Relaxed structures from a DFT study of an O vacancy in amorphous In-Ga-Zn oxide (In:Ga:Zn = 2:1:3)

They can include metastable forms and reference structures, such as a clean host or a free molecule. Learned potentials proposed many of the starting structures, and made any amorphous part.

A periodic cell (Ga12In24O89Zn36, charge +2), relaxed in r2SCAN:
161
Lattice="12.6289 0 0 0 12.6289 0 0 0 12.6289" pbc="T T T"
O 4.777 0.746 0.25
O 10.225 4.921 0.48
Zn 4.202 5.535 0.475
Zn 11.789 11.86 0.489
O 5.726 4.254 0.588
O 0.253 6.952 0.609
O 0.559 3.633 0.694
O 8.648 10.486 0.678
O 0.659 0.432 0.883
O 7.625 7.233 0.873
Zn 9.074 1.375 1.132
Zn 11.852 8.62 1.116
In 6.63 11.404 1.057
Zn 1.38 2.145 1.644
In 11.366 3.59 1.742
In 1.341 5.51 1.706
Zn 9.046 6.048 1.674
O 1.875 10.115 1.792
Zn 4.422 1.034 2.076
Zn 1.646 11.994 2.147
O 8.094 0.05 2.232
O 6.139 2.189 2.217
O 4.936 6.222 2.155
In 5.925 8.001 2.223
O 10.899 11.751 2.229
Ga 9.191 11.155 2.344
Ga 6.201 4.09 2.405
O 6.902 9.772 2.549
O 9.959 2.33 2.689
O 2.706 1.23 2.806
O 5.457 12.114 2.753
O 7.861 4.804 2.9
O 12.241 5.07 2.885
O 11.91 8.7 3.033
O 0.049 2.332 3.099
O 2.207 7.051 3.061
Ga 2.434 8.883 3.054
O 4.258 9.156 3.131
O 2.417 4.267 3.19
O 9.766 6.933 3.239
In 11.453 0.72 3.432
Zn 11.762 6.768 3.608
O 0.538 12.027 3.747
In 6.752 0.89 3.83
In 3.794 5.807 3.849
Ga 4.821 10.779 3.826
O 5.085 4.124 3.919
Zn 9.052 3.498 4.03
O 9.118 10.384 3.994
Zn 3.632 2.748 4.128
Zn 0.015 10.207 4.236
O 6.425 7.692 4.302
Zn 10.294 8.74 4.26
Ga 7.53 9.363 4.324
In 0.718 3.913 4.452
In 8.159 6.333 4.557
O 3.356 11.536 4.629
O 1.673 9.235 4.75
In 1.951 0.492 4.822
O 4.948 1.502 5.03
O 7.607 2.574 5.038
O 0.126 6.066 5.234
O 6.078 10.269 5.172
O 10.937 0.343 5.396
O 9.522 4.862 5.422
O 8.727 8.241 5.402
O 7.736 12.506 5.429
O 2.105 2.477 5.461
O 11.794 3.262 5.647
Zn 6.006 3.704 5.601
O 11.377 9.776 5.652
Zn 10.02 11.278 5.705
In 1.727 7.37 5.798
O 3.34 5.992 5.857
Zn 5.294 8.533 5.895
O 6.907 5.4 6.003
Zn 11.317 5.087 6.17
Ga 8.024 1.393 6.434
In 2.715 10.57 6.368
Ga 11.311 1.752 6.536
O 1.321 12.155 6.584
O 3.556 8.678 6.666
Zn 8.473 4.606 7.043
In 6.816 11.258 6.97
In 4.658 1.251 7.088
O 9.593 1.924 7.16
O 8.926 10.647 7.168
O 5.045 3.441 7.282
Zn 6.561 6.75 7.286
Zn 8.836 8.63 7.312
O 4.653 11.623 7.329
O 6.697 8.684 7.406
Zn 11.945 9.179 7.417
Zn 1.632 2.533 7.452
O 0.866 7.948 7.604
O 6.741 0.925 7.757
O 1.541 4.447 7.798
In 3.569 4.968 7.761
O 12.451 1.822 8.021
O 8.528 6.452 8.026
O 11.436 5.296 8.107
O 3.019 1.481 8.347
O 10.478 8.282 8.515
O 8.029 3.611 8.585
Zn 2.858 8.54 8.599
O 2.294 10.592 8.595
In 0.652 12.146 8.566
O 5.708 6.008 8.817
Ga 10.209 6.492 8.8
O 11.881 10.603 8.801
In 0.747 6.168 8.855
Zn 9.091 2.113 9
Ga 4.038 11.062 9.014
Zn 9.304 11.073 8.998
Zn 12.018 3.543 9.146
O 2.826 6.68 9.123
O 7.119 11.055 9.092
In 6.093 3.891 9.253
Zn 6.457 9.22 9.325
O 4.523 9.36 9.628
O 9.365 0.331 9.764
O 4.022 4.202 9.785
Zn 7.561 6.461 9.792
In 6.672 0.265 9.93
Zn 3.674 2.237 10.056
O 4.595 12.344 10.169
O 10.548 2.776 10.293
Zn 4.283 6.123 10.281
O 12.591 0.313 10.417
O 5.838 2.147 10.431
O 0.057 7.516 10.443
O 0.179 4.776 10.503
O 9.876 5.886 10.503
In 11.519 9.322 10.488
O 7.373 8.162 10.623
Ga 10.908 0.968 10.698
O 9.627 10.243 10.732
O 7.277 4.901 10.925
In 9.157 4.066 11.377
O 2.426 2.229 11.479
Zn 1.535 3.884 11.572
Zn 4.552 8.818 11.583
Zn 1.402 0.669 11.695
Zn 1.62 7.151 11.736
In 11.521 6.183 11.791
O 2.623 8.719 11.836
Zn 9.01 11.801 11.755
O 4.986 6.917 11.866
O 2.445 11.629 11.893
Ga 4.242 11.917 11.927
O 7.245 12.608 11.964
In 8.636 8.715 12.133
O 10.576 8.079 12.334
O 10.405 0.464 12.419
Zn 6.662 5.978 12.381
O 12.472 10.131 12.382
In 6.268 2.22 12.524
O 2.444 5.481 12.463
Ga 1.713 10.085 12.549
O 8.296 2.642 12.583
O 5.151 10.419 12.557

A periodic cell (Ga12In24O89Zn36, charge +2), relaxed in HSE06:
161
Lattice="12.6289 0 0 0 12.6289 0 0 0 12.6289" pbc="T T T"
O 4.756 0.789 0.231
O 10.223 4.913 0.479
Zn 4.2 5.564 0.489
Zn 11.784 11.87 0.494
O 5.719 4.261 0.598
O 0.226 6.927 0.608
O 0.552 3.623 0.708
O 8.645 10.482 0.686
O 0.675 0.415 0.872
O 7.623 7.235 0.874
Zn 9.065 1.38 1.138
Zn 11.855 8.613 1.108
In 6.633 11.389 1.062
Zn 1.366 2.123 1.65
In 11.364 3.589 1.741
In 1.325 5.499 1.706
Zn 9.035 6.047 1.682
O 1.879 10.11 1.798
Zn 4.427 1.028 2.067
O 8.076 0.051 2.229
O 6.131 2.198 2.226
O 4.945 6.222 2.181
O 10.88 11.788 2.228
Zn 1.643 11.989 2.161
In 5.941 7.987 2.257
Ga 9.182 11.172 2.346
Ga 6.183 4.1 2.414
O 6.903 9.765 2.55
O 9.96 2.344 2.679
O 5.457 12.107 2.747
O 2.709 1.215 2.811
O 7.841 4.816 2.909
O 12.236 5.056 2.881
O 2.222 7.043 3.014
O 11.903 8.694 3.03
Ga 2.451 8.87 3.046
O 0.03 2.32 3.091
O 4.269 9.157 3.124
O 2.393 4.265 3.194
O 9.768 6.929 3.244
In 11.45 0.719 3.447
Zn 11.762 6.759 3.598
In 6.731 0.897 3.831
In 3.762 5.79 3.842
Ga 4.826 10.777 3.825
O 0.535 12.022 3.761
O 5.058 4.12 3.92
Zn 9.03 3.507 4.024
O 9.119 10.395 3.99
Zn 3.621 2.732 4.141
Zn 10.294 8.756 4.249
Zn 0.036 10.183 4.246
O 6.449 7.705 4.313
Ga 7.536 9.374 4.327
In 0.704 3.892 4.434
In 8.177 6.344 4.565
O 3.355 11.519 4.633
O 1.691 9.203 4.743
In 1.955 0.47 4.829
O 4.933 1.479 5.032
O 7.588 2.58 5.035
O 0.14 6.064 5.217
O 6.087 10.281 5.173
O 10.946 0.348 5.402
O 2.079 2.451 5.445
O 9.531 4.868 5.416
O 8.737 8.253 5.395
O 7.707 12.528 5.427
O 11.8 3.262 5.64
Zn 6.008 3.74 5.595
O 11.386 9.774 5.659
Zn 10.04 11.272 5.718
In 1.726 7.36 5.804
O 3.336 6.001 5.85
Zn 5.313 8.557 5.913
O 6.922 5.42 5.991
Zn 11.334 5.088 6.166
Ga 8.007 1.407 6.431
In 2.743 10.575 6.379
Ga 11.305 1.763 6.537
O 1.342 12.141 6.601
O 3.565 8.692 6.669
Zn 8.478 4.615 7.036
In 6.817 11.285 6.966
In 4.675 1.267 7.082
O 9.583 1.922 7.142
O 8.916 10.665 7.171
O 5.044 3.463 7.269
Zn 6.592 6.74 7.307
Zn 8.841 8.641 7.302
O 4.664 11.625 7.332
Zn 1.621 2.525 7.443
O 6.706 8.674 7.411
Zn 11.949 9.154 7.426
O 0.87 7.92 7.599
O 6.734 0.927 7.757
O 1.552 4.446 7.809
In 3.562 4.957 7.755
O 12.437 1.845 8.016
O 8.546 6.437 8.031
O 11.45 5.31 8.104
O 3.047 1.504 8.319
O 10.467 8.281 8.51
O 8.008 3.592 8.554
Zn 2.88 8.534 8.592
O 2.317 10.592 8.597
In 0.661 12.097 8.57
O 5.747 6.005 8.838
Ga 10.222 6.494 8.8
O 11.923 10.563 8.821
In 0.76 6.162 8.864
Zn 9.101 2.12 8.985
Ga 4.059 11.058 9.015
Zn 9.259 11.08 9.014
O 2.836 6.672 9.107
O 7.102 11.069 9.084
Zn 12.009 3.554 9.152
In 6.102 3.893 9.251
Zn 6.468 9.217 9.328
O 4.534 9.361 9.636
O 9.36 0.335 9.758
O 4.044 4.209 9.767
Zn 7.593 6.453 9.806
In 6.655 0.266 9.941
Zn 3.663 2.259 10.039
O 4.595 12.341 10.171
O 10.536 2.771 10.297
Zn 4.307 6.13 10.259
O 12.586 0.306 10.384
O 5.854 2.153 10.431
O 0.045 7.515 10.442
O 0.176 4.788 10.506
O 9.887 5.865 10.494
In 11.514 9.32 10.5
O 7.399 8.164 10.626
Ga 10.903 0.959 10.681
O 9.633 10.245 10.735
O 7.298 4.894 10.938
O 2.389 2.232 11.433
In 9.161 4.057 11.396
Zn 1.523 3.893 11.592
Zn 4.532 8.832 11.595
Zn 1.398 0.656 11.675
In 11.508 6.186 11.782
Zn 1.601 7.154 11.759
Zn 9 11.804 11.758
O 4.978 6.922 11.863
O 2.607 8.718 11.854
O 2.456 11.627 11.895
Ga 4.248 11.937 11.932
O 7.224 12.582 11.961
In 8.638 8.72 12.142
O 10.57 8.081 12.321
O 10.404 0.46 12.4
Zn 6.652 5.982 12.378
O 12.475 10.132 12.388
In 6.254 2.243 12.523
O 2.436 5.484 12.491
O 8.28 2.628 12.574
Ga 1.714 10.097 12.558
O 5.143 10.439 12.566

A periodic cell (Ga12In24O89Zn36), relaxed in r2SCAN:
161
Lattice="12.6289 0 0 0 12.6289 0 0 0 12.6289" pbc="T T T"
O 4.541 1.076 0.101
O 8.291 2.696 0.133
O 10.39 4.829 0.515
Zn 4.267 5.669 0.535
Zn 11.784 11.876 0.543
O 5.745 4.298 0.611
O 7.739 7.04 0.637
O 0.236 6.954 0.736
O 0.706 3.686 0.848
O 0.591 0.58 0.924
O 8.602 10.249 0.897
In 6.447 10.851 0.983
Zn 11.818 8.709 1.11
Zn 9.036 1.37 1.231
Zn 9.011 5.893 1.549
O 2.05 10.198 1.741
Zn 1.508 2.216 1.809
In 1.482 5.598 1.816
In 11.525 3.685 1.927
Zn 4.608 0.884 2.007
In 5.983 8.148 1.996
Zn 1.729 12.075 2.05
O 6.181 2.122 2.226
O 4.915 6.371 2.203
O 10.959 11.663 2.316
O 8.274 0.058 2.424
Ga 6.243 4.029 2.405
Ga 9.232 11.103 2.452
O 2.852 1.148 2.749
O 10.113 2.331 2.683
O 5.606 11.921 2.732
O 7.938 4.654 2.828
O 9.813 6.799 3.017
O 11.806 8.85 3.003
O 2.618 4.251 3.081
O 12.461 5.125 3.137
O 2.229 7.148 3.141
Ga 2.494 8.982 3.09
O 0.182 2.374 3.274
Zn 11.708 6.871 3.329
In 11.508 0.745 3.398
O 4.311 9.132 3.382
O 0.604 12.093 3.646
O 6.948 7.757 3.799
In 6.894 0.813 3.87
O 5.163 4.155 3.93
Zn 3.84 2.694 4.029
Zn 9.075 3.393 3.995
In 3.868 5.92 3.994
Ga 4.842 10.784 3.976
O 9.04 10.267 4.058
Zn 12.543 10.344 4.145
In 8.359 6.235 4.397
In 1.036 3.951 4.549
Zn 10.58 8.602 4.718
Ga 7.706 9.162 4.667
O 1.575 9.389 4.68
O 3.4 11.596 4.7
In 1.966 0.513 4.779
O 5.081 1.408 4.986
O 7.664 2.525 5.049
O 6.155 10.13 5.224
O 9.722 4.706 5.316
O 11.964 7 5.307
O 10.999 0.467 5.369
O 2.352 2.442 5.414
Zn 6.095 3.708 5.612
O 2.149 5.563 5.593
O 8.914 8.028 5.572
O 7.92 12.525 5.552
In 1.355 7.542 5.714
O 11.411 10.044 5.749
O 7.152 5.324 5.836
Zn 9.899 11.434 5.75
O 4.641 6.524 5.9
O 12.237 3.396 5.997
Zn 11.421 5.269 6.084
Zn 5.045 8.524 6.106
In 2.585 10.645 6.394
O 1.222 12.206 6.526
Ga 8.017 1.513 6.594
Ga 11.385 1.835 6.572
O 3.253 8.736 6.692
Zn 8.636 4.633 6.948
In 4.621 1.225 7.034
In 6.822 11.301 6.991
Zn 6.381 6.54 7.053
O 4.923 3.492 7.202
O 8.885 10.519 7.195
O 9.708 1.767 7.276
Zn 1.538 2.542 7.267
In 3.553 5.249 7.302
O 4.616 11.553 7.278
O 6.649 8.476 7.369
Zn 8.761 8.476 7.478
Zn 11.868 9.2 7.479
O 6.649 0.812 7.727
O 0.808 7.977 7.707
O 11.579 5.47 8.019
O 8.647 6.324 8.031
O 12.528 1.667 8.086
O 7.829 3.305 8.056
O 2.933 1.421 8.193
O 1.926 4.205 8.228
Zn 2.657 8.564 8.613
In 0.563 12.193 8.566
O 5.717 5.834 8.732
O 10.438 8.297 8.674
O 2.218 10.728 8.655
In 0.788 6.043 8.909
Ga 10.304 6.458 8.855
O 11.819 10.617 8.854
Zn 9.051 2.193 9.049
O 2.876 6.623 8.969
Zn 9.233 10.96 9.047
Ga 4.012 11.094 8.993
O 7.062 10.919 9.092
In 6.077 3.722 9.175
Zn 6.353 9.089 9.248
Zn 3.025 2.808 9.532
O 4.431 9.346 9.535
Zn 7.508 6.367 9.635
Zn 12.453 2.977 9.713
O 9.13 0.272 9.782
In 6.782 0.118 10.008
O 4.64 12.421 10.071
Zn 4.257 5.947 10.171
O 4.29 3.981 10.3
O 6.642 2.108 10.417
O 10.499 2.647 10.369
O 12.341 0.203 10.479
O 9.934 5.82 10.549
O 0.115 7.495 10.482
O 7.42 8.083 10.477
In 11.524 9.309 10.519
O 0.129 4.777 10.585
O 1.522 2.4 10.743
Ga 10.647 0.792 10.759
O 7.367 4.785 10.781
O 9.583 10.232 10.83
In 9.212 4.02 11.476
Zn 4.476 8.812 11.497
Zn 1.169 0.772 11.678
Zn 1.559 4.042 11.736
O 4.955 6.902 11.715
O 2.539 8.806 11.705
In 11.563 6.172 11.825
Zn 1.578 7.226 11.839
Ga 4.154 12.164 11.816
O 2.337 11.843 11.869
Zn 8.884 11.623 12.002
In 8.655 8.573 12.058
O 7.086 12.317 12.141
Zn 6.633 5.911 12.173
O 10.648 8.101 12.268
O 12.507 10.18 12.417
O 4.78 10.534 12.401
O 10.258 0.335 12.514
In 6.252 2.321 12.455
O 2.485 5.58 12.508
Ga 1.767 10.207 12.505

A periodic cell (Ga12In24O89Zn36), relaxed in HSE06:
161
Lattice="12.6289 0 0 0 12.6289 0 0 0 12.6289" pbc="T T T"
O 4.574 1.074 0.09
O 8.272 2.683 0.113
O 10.387 4.819 0.511
Zn 4.262 5.694 0.543
O 5.735 4.309 0.626
O 7.753 7.043 0.633
Zn 11.779 11.887 0.558
O 0.21 6.93 0.739
O 0.607 0.567 0.909
O 0.698 3.679 0.86
O 8.611 10.247 0.912
In 6.435 10.815 0.978
Zn 11.819 8.706 1.104
Zn 9.03 1.384 1.236
Zn 9.007 5.891 1.556
O 2.043 10.195 1.749
Zn 1.491 2.195 1.814
In 1.47 5.591 1.822
In 11.524 3.688 1.925
Zn 4.621 0.877 1.993
In 5.988 8.153 2.015
Zn 1.723 12.071 2.063
O 6.171 2.131 2.242
O 4.91 6.393 2.213
O 10.942 11.703 2.323
O 8.269 0.078 2.434
Ga 6.236 4.027 2.415
Ga 9.221 11.126 2.459
O 2.863 1.144 2.747
O 10.117 2.35 2.683
O 5.613 11.913 2.728
O 7.922 4.663 2.837
O 9.811 6.782 3.026
O 11.797 8.851 3.002
O 2.603 4.262 3.09
O 12.458 5.114 3.134
O 2.236 7.145 3.118
Ga 2.501 8.976 3.091
O 0.166 2.37 3.265
Zn 11.704 6.864 3.325
In 11.501 0.755 3.42
O 4.311 9.139 3.388
O 0.598 12.101 3.656
O 6.963 7.772 3.801
In 6.883 0.821 3.869
O 5.144 4.159 3.927
Zn 3.834 2.687 4.034
Zn 9.063 3.41 3.999
In 3.854 5.917 3.985
Ga 4.851 10.785 3.974
O 9.04 10.287 4.06
Zn 12.557 10.335 4.155
In 8.359 6.249 4.404
In 1.027 3.939 4.54
Zn 10.591 8.602 4.721
Ga 7.715 9.178 4.667
O 1.583 9.368 4.681
O 3.406 11.588 4.703
In 1.979 0.495 4.779
O 5.075 1.403 4.992
O 7.653 2.528 5.048
O 6.163 10.136 5.224
O 9.708 4.721 5.321
O 11.967 7.002 5.297
O 10.995 0.47 5.378
O 2.326 2.426 5.395
O 7.896 12.533 5.547
Zn 6.094 3.732 5.604
O 2.125 5.566 5.583
O 8.919 8.041 5.563
In 1.343 7.538 5.712
O 7.15 5.345 5.831
O 11.422 10.037 5.76
Zn 9.91 11.418 5.758
O 4.616 6.512 5.896
O 12.218 3.398 5.968
Zn 11.413 5.271 6.083
Zn 5.052 8.521 6.095
In 2.608 10.655 6.402
O 1.243 12.201 6.526
Ga 8.018 1.511 6.578
Ga 11.385 1.843 6.57
O 3.267 8.756 6.684
In 4.652 1.237 7.035
Zn 8.621 4.648 6.953
In 6.823 11.317 6.986
Zn 6.351 6.527 7.062
O 4.921 3.519 7.195
O 8.873 10.524 7.199
O 9.701 1.793 7.257
Zn 1.56 2.516 7.264
In 3.519 5.229 7.271
O 4.636 11.561 7.28
O 6.644 8.46 7.366
Zn 8.76 8.464 7.469
Zn 11.883 9.191 7.496
O 6.66 0.825 7.723
O 0.829 7.96 7.701
O 11.599 5.494 8.014
O 8.671 6.332 8.036
O 12.54 1.658 8.064
O 7.828 3.32 8.071
O 2.979 1.436 8.181
O 1.919 4.195 8.217
Zn 2.683 8.545 8.588
O 2.236 10.749 8.642
In 0.565 12.179 8.553
O 10.445 8.3 8.677
O 5.765 5.835 8.762
In 0.797 6.037 8.913
Ga 10.323 6.464 8.857
O 2.886 6.595 8.943
O 11.875 10.592 8.879
Zn 9.046 2.181 9.036
Ga 4.026 11.092 8.987
O 7.046 10.93 9.08
Zn 9.184 10.953 9.064
In 6.088 3.729 9.175
Zn 6.358 9.083 9.243
Zn 3.028 2.817 9.534
O 4.433 9.344 9.535
Zn 7.543 6.364 9.647
Zn 12.46 2.957 9.722
O 9.124 0.271 9.777
In 6.775 0.111 10.03
Zn 4.28 5.942 10.15
O 4.648 12.403 10.078
O 4.312 3.977 10.29
O 12.338 0.238 10.444
O 6.619 2.099 10.415
O 10.487 2.643 10.369
O 9.948 5.802 10.54
O 0.108 7.487 10.484
O 7.432 8.088 10.488
In 11.521 9.301 10.523
O 0.13 4.779 10.582
O 1.533 2.406 10.75
Ga 10.637 0.789 10.753
O 7.385 4.785 10.808
O 9.591 10.223 10.83
In 9.218 4.013 11.483
Zn 4.448 8.816 11.498
Zn 1.169 0.758 11.658
O 4.946 6.901 11.712
O 2.519 8.802 11.727
Zn 1.535 4.045 11.751
In 11.554 6.17 11.818
Ga 4.162 12.16 11.819
Zn 1.558 7.224 11.859
O 2.346 11.84 11.867
Zn 8.893 11.606 12.018
In 8.659 8.574 12.068
O 7.081 12.241 12.12
Zn 6.629 5.932 12.172
O 10.645 8.099 12.257
In 6.229 2.376 12.432
O 12.506 10.186 12.423
O 4.759 10.532 12.418
O 10.254 0.331 12.502
O 2.473 5.58 12.535
Ga 1.764 10.216 12.513

A periodic cell (Ga12In24O89Zn36), relaxed in r2SCAN:
161
Lattice="12.6289 0 0 0 12.6289 0 0 0 12.6289" pbc="T T T"
O 4.624 1.058 0.092
O 8.364 2.694 0.069
O 10.301 4.893 0.5
Zn 4.246 5.515 0.462
Zn 11.802 11.894 0.529
O 5.764 4.289 0.566
O 0.231 6.953 0.715
O 0.612 3.671 0.829
O 7.584 7.215 0.783
O 8.663 10.358 0.774
O 0.636 0.537 0.91
Zn 11.845 8.718 1.092
In 6.652 11.324 1.089
Zn 9.076 1.343 1.181
Zn 8.902 5.899 1.567
Zn 1.42 2.193 1.81
In 1.416 5.533 1.818
O 1.893 10.131 1.761
In 11.409 3.674 1.898
Zn 4.471 1.066 1.981
Zn 1.723 12.039 2.106
In 5.966 7.878 2.157
O 8.131 -0.001 2.29
O 6.087 2.236 2.273
O 4.918 6.071 2.251
O 10.93 11.74 2.284
Ga 6.076 4.183 2.441
Ga 9.232 11.096 2.419
O 6.713 9.814 2.616
O 10.021 2.294 2.696
O 5.435 12.118 2.689
O 2.759 1.139 2.784
O 7.829 4.701 2.851
O 9.695 6.861 3.004
O 11.837 8.824 2.992
Ga 2.458 8.888 3.029
O 4.279 8.982 3.017
O 2.543 4.162 3.087
O 12.378 5.103 3.121
O 2.194 7.043 3.134
O 0.051 2.391 3.207
Zn 11.588 6.836 3.279
In 11.537 0.708 3.465
Ga 5.018 10.573 3.685
O 0.641 12.072 3.747
In 6.712 0.833 3.841
Zn 8.945 3.381 3.946
O 6.762 7.535 4.012
O 9.121 10.258 4.023
Zn 3.737 2.692 4.112
O 5.071 4.142 4.075
In 3.784 5.874 4.084
Zn 0.031 10.282 4.189
Ga 7.583 9.182 4.362
In 0.955 3.847 4.529
In 8.326 6.228 4.491
O 3.474 11.264 4.487
Zn 10.48 8.662 4.582
O 1.641 9.183 4.7
In 2.241 0.288 4.852
O 7.566 2.487 5.041
O 4.902 1.34 5.054
O 6.112 10.077 5.208
O 9.607 4.662 5.318
O 11.791 6.917 5.27
O 10.959 0.411 5.42
O 2.218 2.314 5.423
O 7.82 12.443 5.424
O 8.832 8.11 5.462
O 2.109 5.462 5.591
In 1.145 7.348 5.589
Zn 6.077 3.703 5.688
O 11.46 9.967 5.704
Zn 9.957 11.32 5.695
O 12.144 3.381 5.967
O 7.088 5.318 5.963
O 4.466 6.694 6.02
Zn 11.319 5.19 6.074
Zn 4.921 8.672 6.329
In 2.903 10.285 6.306
Ga 8.086 1.348 6.432
Ga 11.373 1.811 6.579
O 1.577 11.902 6.577
In 6.828 11.2 6.945
Zn 8.604 4.624 7.016
In 4.689 1.242 7.148
Zn 6.335 6.65 7.055
O 9.64 1.954 7.165
O 8.921 10.544 7.158
Zn 1.597 2.515 7.292
O 4.952 3.516 7.306
In 3.555 5.281 7.384
Zn 8.772 8.507 7.361
O 6.618 8.57 7.437
Zn 11.935 9.206 7.437
O 4.714 11.65 7.363
O 0.934 8.004 7.584
O 6.785 0.91 7.718
O 12.574 1.587 8.02
O 11.613 5.522 7.979
O 8.668 6.475 7.972
O 1.923 4.223 8.245
O 2.974 1.447 8.282
O 8.05 3.668 8.526
In 0.708 12.123 8.528
O 10.515 8.34 8.637
O 5.724 5.944 8.773
Ga 10.33 6.513 8.798
Zn 2.53 8.68 8.819
O 11.883 10.627 8.797
In 0.801 6.064 8.909
Zn 9.082 2.174 9.008
O 2.864 6.735 9.001
O 2.259 10.663 8.964
Zn 9.286 10.995 8.991
Ga 4.057 11.084 9.029
O 7.143 10.97 9.08
In 6.092 3.842 9.271
Zn 6.446 9.141 9.332
Zn 3.071 2.86 9.593
Zn 7.597 6.394 9.612
O 4.52 9.351 9.602
O 9.248 0.308 9.719
Zn 12.514 2.975 9.713
In 6.811 0.196 9.934
O 4.713 12.362 10.145
Zn 4.287 6.113 10.194
O 10.605 2.662 10.333
O 4.25 4.141 10.316
O 12.459 0.175 10.45
O 6.507 2.152 10.413
O 9.956 5.85 10.485
O 0.165 7.54 10.464
In 11.542 9.332 10.469
O 0.14 4.81 10.575
O 7.4 8.058 10.594
Ga 10.778 0.819 10.707
O 1.548 2.401 10.765
O 9.615 10.241 10.759
O 7.369 4.916 10.885
In 9.219 4.032 11.373
Zn 4.531 8.898 11.564
Zn 1.275 0.723 11.671
O 2.58 8.825 11.725
Zn 1.522 4.041 11.751
In 11.551 6.196 11.806
O 4.911 6.974 11.842
Zn 1.605 7.238 11.865
Zn 8.966 11.691 11.867
Ga 4.285 12.084 11.897
O 2.465 11.815 12.007
In 8.668 8.655 12.09
O 7.221 12.525 12.055
Zn 6.626 6.056 12.184
O 10.638 8.11 12.268
O 12.496 10.189 12.374
O 10.331 0.374 12.455
In 6.321 2.327 12.481
O 2.449 5.562 12.54
Ga 1.743 10.202 12.514
O 5.072 10.52 12.554

A periodic cell (Ga12In24O89Zn36), relaxed in HSE06:
161
Lattice="12.6289 0 0 0 12.6289 0 0 0 12.6289" pbc="T T T"
O 4.647 1.05 0.092
O 8.346 2.679 0.051
O 10.299 4.887 0.503
Zn 4.247 5.548 0.473
Zn 11.798 11.901 0.538
O 5.75 4.291 0.579
O 0.208 6.928 0.717
O 0.606 3.662 0.84
O 7.581 7.224 0.784
O 8.661 10.356 0.78
O 0.651 0.521 0.899
Zn 11.848 8.709 1.083
In 6.649 11.322 1.092
Zn 9.07 1.352 1.185
Zn 8.895 5.907 1.578
Zn 1.406 2.172 1.815
In 1.408 5.524 1.821
O 1.894 10.13 1.773
In 11.412 3.675 1.897
Zn 4.483 1.053 1.977
Zn 1.723 12.037 2.119
In 5.981 7.883 2.178
O 8.119 0.004 2.287
O 6.079 2.241 2.29
O 4.923 6.093 2.259
O 10.91 11.77 2.285
Ga 6.074 4.181 2.445
Ga 9.219 11.109 2.422
O 6.717 9.816 2.615
O 10.024 2.316 2.69
O 5.449 12.116 2.701
O 2.77 1.138 2.786
O 7.819 4.711 2.857
O 9.698 6.851 3.017
O 11.829 8.819 2.986
Ga 2.474 8.879 3.022
O 4.289 8.995 3.019
O 2.526 4.167 3.095
O 12.378 5.089 3.116
O 2.212 7.038 3.102
O 0.04 2.38 3.205
Zn 11.589 6.824 3.283
In 11.531 0.709 3.474
Ga 5.022 10.579 3.695
In 6.705 0.845 3.848
O 0.631 12.07 3.75
Zn 8.94 3.398 3.952
O 6.784 7.55 4.015
O 9.118 10.272 4.023
Zn 3.73 2.688 4.117
O 5.053 4.15 4.064
In 3.77 5.868 4.072
Zn 0.043 10.264 4.19
Ga 7.587 9.197 4.368
In 0.947 3.835 4.521
In 8.332 6.242 4.499
O 3.477 11.282 4.491
Zn 10.481 8.67 4.57
O 1.654 9.163 4.691
In 2.222 0.283 4.85
O 7.567 2.493 5.044
O 4.915 1.362 5.065
O 6.118 10.083 5.212
O 9.604 4.68 5.325
O 11.812 6.911 5.261
O 10.957 0.412 5.415
O 2.199 2.299 5.41
O 7.785 12.462 5.431
O 8.84 8.122 5.457
O 2.093 5.466 5.576
In 1.147 7.35 5.597
Zn 6.071 3.721 5.674
O 11.469 9.958 5.707
Zn 9.973 11.307 5.71
O 12.133 3.374 5.947
O 7.089 5.332 5.951
O 4.449 6.674 6.017
Zn 11.323 5.191 6.077
Zn 4.915 8.668 6.342
In 2.91 10.301 6.294
Ga 8.073 1.361 6.437
Ga 11.374 1.807 6.575
O 1.582 11.901 6.575
In 6.825 11.214 6.941
Zn 8.589 4.646 7.02
In 4.708 1.25 7.143
Zn 6.306 6.629 7.063
O 9.642 1.93 7.162
O 8.909 10.552 7.163
Zn 1.608 2.493 7.291
O 4.943 3.548 7.295
In 3.519 5.258 7.349
Zn 8.762 8.499 7.354
O 6.613 8.552 7.439
Zn 11.938 9.197 7.447
O 4.729 11.662 7.365
O 0.942 7.995 7.578
O 6.779 0.927 7.726
O 12.583 1.568 7.998
O 11.635 5.546 7.977
O 8.691 6.472 7.981
O 1.911 4.216 8.233
O 3.01 1.462 8.267
O 8.029 3.646 8.502
In 0.707 12.103 8.52
O 10.519 8.341 8.645
Zn 2.558 8.674 8.749
O 5.776 5.947 8.802
Ga 10.347 6.517 8.804
O 11.921 10.604 8.817
In 0.81 6.059 8.92
Zn 9.09 2.176 9
O 2.87 6.714 8.966
O 2.269 10.673 8.952
Zn 9.243 10.999 9.006
Ga 4.062 11.087 9.019
O 7.126 10.984 9.07
In 6.099 3.846 9.267
Zn 6.443 9.139 9.328
Zn 3.073 2.864 9.591
Zn 7.62 6.394 9.624
O 4.517 9.354 9.601
O 9.242 0.309 9.724
Zn 12.521 2.962 9.732
In 6.794 0.199 9.944
O 4.713 12.35 10.15
Zn 4.302 6.108 10.165
O 10.597 2.661 10.338
O 4.265 4.14 10.296
O 12.457 0.204 10.423
O 6.486 2.151 10.412
O 9.976 5.827 10.479
O 0.158 7.532 10.469
In 11.537 9.324 10.469
O 0.146 4.814 10.579
O 7.419 8.071 10.598
Ga 10.77 0.816 10.703
O 1.56 2.404 10.773
O 9.623 10.238 10.762
O 7.395 4.913 10.903
In 9.226 4.029 11.393
Zn 4.51 8.901 11.565
Zn 1.278 0.707 11.654
Zn 1.509 4.042 11.765
In 11.544 6.194 11.802
O 4.908 6.97 11.824
O 2.575 8.814 11.78
Zn 1.591 7.234 11.88
Zn 8.964 11.687 11.871
Ga 4.295 12.078 11.9
O 2.476 11.808 12.007
O 7.213 12.488 12.042
In 8.67 8.663 12.096
Zn 6.623 6.072 12.174
O 10.629 8.105 12.259
O 10.33 0.37 12.447
O 12.497 10.19 12.379
In 6.303 2.358 12.466
Ga 1.742 10.208 12.527
O 2.443 5.559 12.563
O 5.075 10.52 12.564
